Relaxed structures: Ag(001) on CaF2(111) (fluorite structure)

The metal film is strained to fit the substrate, and the learned potential PET-MAD placed it. DFT then relaxed the substrate's upper half and the film's two nearest planes, with the rest of the film rigid.

The substrate's slab alone (21 Ca and 42 F atoms), relaxed in r2SCAN+rVV10:
63
Lattice="5.7447 3.3167 0 -9.5745 9.9501 0 0 0 27.8029" pbc="T T F"
F 0.004 2.212 5.5
F -1.91 5.528 5.5
F 1.919 5.528 5.5
F -7.655 8.845 5.5
F -3.825 8.845 5.5
F 0.004 8.845 5.5
F -5.74 12.162 5.5
Ca -3.829 4.42 6.313
Ca 0.001 4.42 6.313
Ca 3.831 4.42 6.313
Ca -5.743 7.737 6.313
Ca -1.914 7.737 6.313
Ca -7.658 11.054 6.313
Ca -3.829 11.054 6.313
F -1.913 3.316 7.116
F 1.917 3.316 7.116
F -3.827 6.633 7.116
F 0.002 6.633 7.116
F -9.572 9.95 7.116
F -5.742 9.95 7.116
F -1.913 9.95 7.116
F 1.916 1.105 8.659
F -3.829 4.422 8.659
F 0.001 4.422 8.659
F 3.83 4.422 8.659
F -5.744 7.739 8.659
F -1.914 7.739 8.659
F -3.829 11.056 8.659
Ca 0 0 9.454
Ca -1.915 3.317 9.454
Ca 1.915 3.317 9.454
Ca -3.83 6.633 9.454
Ca 0 6.633 9.454
Ca -5.745 9.95 9.454
Ca -1.915 9.95 9.454
F 0 2.211 10.252
F 3.83 2.211 10.252
F -1.915 5.528 10.252
F 1.915 5.528 10.252
F -7.66 8.845 10.252
F -3.83 8.845 10.252
F 0 8.845 10.252
F -1.917 3.314 11.797
F 1.913 3.314 11.797
F -3.832 6.631 11.797
F -0.002 6.631 11.797
F -5.746 9.947 11.797
F -1.917 9.947 11.797
F -3.832 13.264 11.797
Ca -0.005 2.21 12.597
Ca 3.825 2.21 12.597
Ca -1.919 5.526 12.597
Ca 1.91 5.526 12.597
Ca -7.664 8.843 12.597
Ca -3.834 8.843 12.597
Ca -0.005 8.843 12.597
F 1.911 1.103 13.413
F -3.833 4.42 13.413
F -0.004 4.42 13.413
F 3.826 4.42 13.413
F -5.748 7.736 13.413
F -1.919 7.736 13.413
F -3.833 11.053 13.413

The strained film alone (44 Ag atoms), relaxed in r2SCAN+rVV10:
44
Lattice="5.7447 3.3167 0 -9.5745 9.9501 0 0 0 27.8029" pbc="T T F"
Ag -1.235 1.302 15.553
Ag 2.769 2.206 15.553
Ag 0.506 3.714 15.553
Ag -1.757 5.221 15.553
Ag 2.247 6.126 15.553
Ag -4.02 6.729 15.553
Ag -0.016 7.634 15.553
Ag -6.283 8.237 15.553
Ag -2.279 9.141 15.553
Ag -8.546 9.744 15.553
Ag -4.542 10.649 15.553
Ag 0.768 1.754 17.598
Ag -1.496 3.262 17.598
Ag 2.508 4.166 17.598
Ag -3.759 4.769 17.598
Ag 0.245 5.674 17.598
Ag -6.022 6.277 17.598
Ag -2.018 7.182 17.598
Ag -4.281 8.689 17.598
Ag -6.544 10.197 17.598
Ag -2.54 11.101 17.598
Ag -4.803 12.609 17.598
Ag -1.233 1.303 19.675
Ag 2.771 2.208 19.675
Ag 0.508 3.716 19.675
Ag -1.755 5.223 19.675
Ag 2.249 6.128 19.675
Ag -4.018 6.731 19.675
Ag -0.014 7.635 19.675
Ag -6.281 8.238 19.675
Ag -2.277 9.143 19.675
Ag -8.544 9.746 19.675
Ag -4.541 10.65 19.675
Ag 0.769 1.756 21.712
Ag -1.494 3.263 21.712
Ag 2.51 4.168 21.712
Ag -3.757 4.771 21.712
Ag 0.247 5.675 21.712
Ag -6.02 6.278 21.712
Ag -2.016 7.183 21.712
Ag -4.279 8.691 21.712
Ag -6.542 10.198 21.712
Ag -2.538 11.103 21.712
Ag -4.802 12.61 21.712
